Relaxed surfaces of MgSiP2 (I-42d)

Miller indices refer to the conventional cell with roughly a = 5.7 Å, c = 10.1 Å. A slab's termination, or an adsorbate's site, needn't be the most stable one. Unless it was free, the lattice is the bulk crystal's, which may come from another functional.

A (110) slab with CO added as an adsorbate (CMg6OP12Si6), relaxed in r2SCAN with the first 12 atoms held:
26
Lattice="6.507 0 0 -1.4748 6.3376 0 0 0 24.7812" pbc="T T F"
P 2.833 5.704 5.675
P 0.04 2.235 6.158
Mg 2.389 3.311 6.369
Si 6.114 0.069 6.521
P -0.463 5.374 7.88
Mg 1.899 6.325 7.994
Si -0.668 3.122 8.087
P 3.696 2.475 8.345
P 0.439 2.481 9.961
Mg -1.375 6.299 10.12
Si 2.584 3.15 10.179
P 2.733 5.398 10.243
P 3.476 2.225 12.032
Si 1.851 6.315 12.108
Mg -0.641 3.137 12.157
P -0.296 5.654 12.321
P 2.958 5.636 13.944
Si -1.41 6.298 14.186
Mg 2.637 3.133 14.274
P 0.266 2.213 14.397
Si 5.374 3.249 15.758
Mg 3.228 0.038 16.036
P -0.692 5.412 16.115
P 3.572 2.522 16.594
C 2.768 5.526 17.926
O 3.137 5.36 18.977

A (110) slab with CO added as an adsorbate (CMg6OP12Si6), relaxed in r2SCAN with the first 12 atoms held:
26
Lattice="6.507 0 0 -1.4748 6.3376 0 0 0 24.7812" pbc="T T F"
P 2.833 5.704 5.675
P 0.04 2.235 6.158
Mg 2.389 3.311 6.369
Si 6.114 0.069 6.521
P -0.463 5.374 7.88
Mg 1.899 6.325 7.994
Si -0.668 3.122 8.087
P 3.696 2.475 8.345
P 0.439 2.481 9.961
Mg -1.375 6.299 10.12
Si 2.584 3.15 10.179
P 2.733 5.398 10.243
P 3.469 2.231 12.036
Mg -0.651 3.141 12.149
Si 1.858 6.32 12.108
P -0.29 5.659 12.328
P 2.972 5.638 13.944
Si -1.395 6.308 14.199
Mg 2.636 3.144 14.29
P 0.261 2.223 14.361
Mg 3.157 0.179 15.909
Si 5.497 3.23 15.917
P -0.669 5.458 16.143
P 3.551 2.563 16.591
C -0.062 2.704 17.526
O 0.308 2.335 18.529
